Relaxed structures: In0.375Al0.1875Ga0.4375As/In0.5Al0.4375Ga0.0625As on In0.375Al0.625As(001)

Each layer is strained to the substrate's lattice, and an alloy is one quasirandom cell.

Bulk In0.375Al0.1875Ga0.4375As, strained in its (001) plane (3 Al, 16 As, 7 Ga and 6 In atoms), relaxed in r2SCAN+rVV10:
32
Lattice="8.235 0 0 0 8.235 0 0 0 11.6145" pbc="T T T"
Al 0.029 4.146 0.768
Ga 4.081 4.147 0.779
Al 0.03 8.198 0.779
Ga 4.082 8.197 0.787
As 6.176 4.218 2.067
As 6.176 8.126 2.12
As 2.056 0 2.226
As 2.054 4.118 2.174
Ga 2.064 2.094 3.588
In 6.176 2.084 3.58
Ga 2.061 6.144 3.578
Ga 6.172 6.138 3.567
As 4.117 6.088 4.948
As 8.234 6.081 4.944
As 0.11 2.154 5.056
As 4.014 2.154 5.058
Al 0.031 4.154 6.472
Ga 4.081 4.159 6.475
In 0.041 8.199 6.476
In 4.08 8.203 6.483
As 6.177 4.123 7.803
As 2.055 4.228 7.922
As 6.179 0.007 7.987
As 2.06 8.132 8.105
In 2.058 2.103 9.492
In 6.175 2.11 9.488
Ga 2.063 6.138 9.491
In 6.18 6.135 9.485
As 0.109 6.16 10.979
As 4.018 6.159 10.974
As 4.117 2.067 11.088
As 8.233 2.065 11.095

A superlattice of the two layers (16 Al, 48 As, 13 Ga and 19 In atoms), relaxed in r2SCAN:
96
Lattice="8.235 0 0 0 8.235 0 0 0 35.1682" pbc="T T T"
Al 0.028 4.148 0.666
Ga 4.085 4.146 0.707
Al 0.029 8.201 0.716
Ga 4.084 8.198 0.737
As 6.185 4.214 1.997
As 2.047 4.119 2.1
As 6.18 8.13 2.068
As 2.052 0.001 2.172
Ga 2.06 2.1 3.537
In 6.18 2.089 3.532
Ga 2.057 6.14 3.524
Ga 6.176 6.134 3.511
As 4.116 6.087 4.901
As 8.233 6.079 4.903
As 0.11 2.154 5.017
As 4.013 2.154 5.013
Al 0.029 4.153 6.437
Ga 4.078 4.159 6.438
In 0.039 8.197 6.446
In 4.079 8.202 6.451
As 6.176 4.124 7.775
As 2.051 4.228 7.894
As 6.179 0.008 7.967
As 2.057 8.132 8.085
In 2.055 2.108 9.477
In 6.176 2.117 9.474
Ga 2.06 6.134 9.477
In 6.181 6.132 9.47
As 0.107 6.149 10.98
As 4.018 6.153 10.964
As 4.115 2.074 11.077
As 8.232 2.078 11.095
Al 0.028 4.146 12.42
Ga 4.082 4.147 12.403
Al 0.027 8.201 12.379
Ga 4.08 8.198 12.387
As 6.161 4.221 13.724
As 6.174 8.129 13.72
As 2.07 4.118 13.828
As 2.052 8.234 13.825
Ga 2.077 2.066 15.223
In 6.154 2.062 15.216
Ga 2.074 6.17 15.214
Ga 6.154 6.169 15.205
As 8.232 6.096 16.563
As 4.114 6.183 16.638
As 4.01 2.049 16.743
As 0.104 2.14 16.669
Al 0.035 4.15 18.064
Al 4.087 4.146 18.059
In 0.038 8.201 18.122
Al 4.083 8.204 18.084
As 6.175 4.12 19.376
As 6.059 0.003 19.514
As 2.065 4.232 19.493
As 2.185 8.13 19.631
In 2.098 2.103 21.054
In 6.135 2.105 21.054
Al 2.096 6.139 21.053
In 6.137 6.136 21.054
As 0.108 6.17 22.474
As 8.233 2.056 22.593
As 4.005 6.059 22.596
As 4.118 2.167 22.716
In 0.041 4.152 24.136
Al 4.085 4.152 24.138
In 0.041 8.192 24.135
In 4.084 8.195 24.134
As 6.073 4.223 25.569
As 2.175 4.12 25.684
As 6.178 8.127 25.688
As 2.064 0.001 25.802
Al 2.096 2.095 27.115
In 6.139 2.094 27.112
Al 2.091 6.143 27.107
Ga 6.137 6.135 27.104
As 0.001 6.053 28.43
As 0.109 2.177 28.536
As 4.11 6.168 28.556
As 4.006 2.063 28.662
In 0.038 8.2 29.942
Al 0.032 4.15 29.983
Al 4.091 4.146 30
Al 4.09 8.204 29.984
As 6.184 4.12 31.312
As 6.091 0.002 31.376
As 2.058 4.23 31.424
As 2.155 8.128 31.49
In 2.072 2.073 32.949
In 6.163 2.074 32.951
Al 2.073 6.167 32.951
In 6.165 6.165 32.953
As 0.111 6.187 34.436
As 0 2.047 34.55
As 4.012 6.17 34.462
As 4.116 2.057 34.573
